Relaxed structures: In0.6875Ga0.3125As/In0.1875Al0.8125As0.5625Sb0.4375 on InP(001)

Each layer is strained to the substrate's lattice, and an alloy is one quasirandom cell.

A superlattice of the two layers (Al20As37Ga6In22Sb11), relaxed in r2SCAN:
96
Lattice="8.3226 0 0 0 8.3226 0 0 0 36.0986" pbc="T T T"
In 8.299 4.084 0.649
Ga 4.151 0.019 0.716
In 0.013 0.08 0.684
In 4.183 4.142 0.786
As 2.182 0.028 2.192
As 6.143 0.036 2.164
As 2.043 4.142 2.244
As 6.282 4.128 2.279
In 6.226 6.264 3.739
In 2.12 2.085 3.827
In 6.204 2.062 3.838
In 2.1 6.247 3.774
As 0.003 2.068 5.349
As 8.305 6.262 5.29
As 4.185 6.146 5.368
As 4.16 2.185 5.462
Ga 4.181 4.201 6.882
In 8.295 4.189 6.88
In 4.183 8.295 6.862
In 8.296 8.302 6.885
As 2.185 4.267 8.319
As 6.131 4.169 8.41
As 2.084 8.226 8.38
As 6.233 0.003 8.471
In 2.11 2.09 9.789
Ga 6.197 2.084 9.807
Ga 2.119 6.246 9.787
Ga 6.208 6.246 9.799
As 0.007 6.222 11.092
As 8.222 2.107 11.186
As 4.159 6.34 11.207
As 4.248 1.983 11.295
In 4.166 4.185 12.694
In 8.317 4.196 12.735
Ga 4.184 8.3 12.724
In 8.305 8.297 12.694
As 2.176 8.316 14.163
As 6.152 8.292 14.204
As 2.103 4.172 14.264
As 6.219 4.194 14.257
In 2.122 2.059 15.783
In 6.208 2.084 15.754
In 6.191 6.241 15.83
In 2.137 6.269 15.812
As 8.313 2.168 17.29
As 0.001 6.155 17.319
As 4.181 2.081 17.409
As 4.168 6.259 17.488
Al 8.322 4.154 18.737
Al 4.252 0.043 18.791
In 8.253 0.007 18.753
Al 4.166 4.138 18.779
As 2.075 4.134 20.135
As 6.248 4.141 20.127
As 6.165 0.044 20.322
Sb 2.157 0.031 20.36
Al 6.213 6.194 21.52
Al 6.288 2.162 21.644
Al 2.108 6.068 21.648
Al 2.005 2.263 21.743
As 8.283 2.28 23.097
Sb 8.278 6.111 23.116
Sb 4.206 6.16 23.219
Sb 4.174 2.157 23.251
In 8.293 0.13 24.562
Al 4.188 8.306 24.72
Al 8.282 4.078 24.785
Al 4.19 4.17 24.926
As 2.044 4.2 26.166
As 6.271 4.111 26.259
Sb 2.107 8.246 26.28
Sb 6.213 0.026 26.378
Al 1.981 6.074 27.742
Al 6.336 6.072 27.726
Al 6.238 2.23 27.841
In 2.111 2.188 27.852
As 8.307 6.047 29.175
As 4.289 2.165 29.34
As 8.223 2.231 29.261
Sb 4.174 6.171 29.254
In 8.234 8.283 30.56
Al 4.291 0.104 30.665
Al 8.297 4.156 30.767
Al 4.187 4.071 30.864
Sb 2.148 0.027 32.163
As 6.192 0.02 32.198
As 2.059 4.108 32.165
As 6.264 4.143 32.217
Al 6.207 6.256 33.525
Al 6.325 2.07 33.612
Al 2.122 6.13 33.569
Al 1.974 2.165 33.69
As 8.293 2.077 35.076
Sb 8.315 6.248 35.06
Sb 4.167 2.027 35.15
Sb 4.175 6.292 35.188
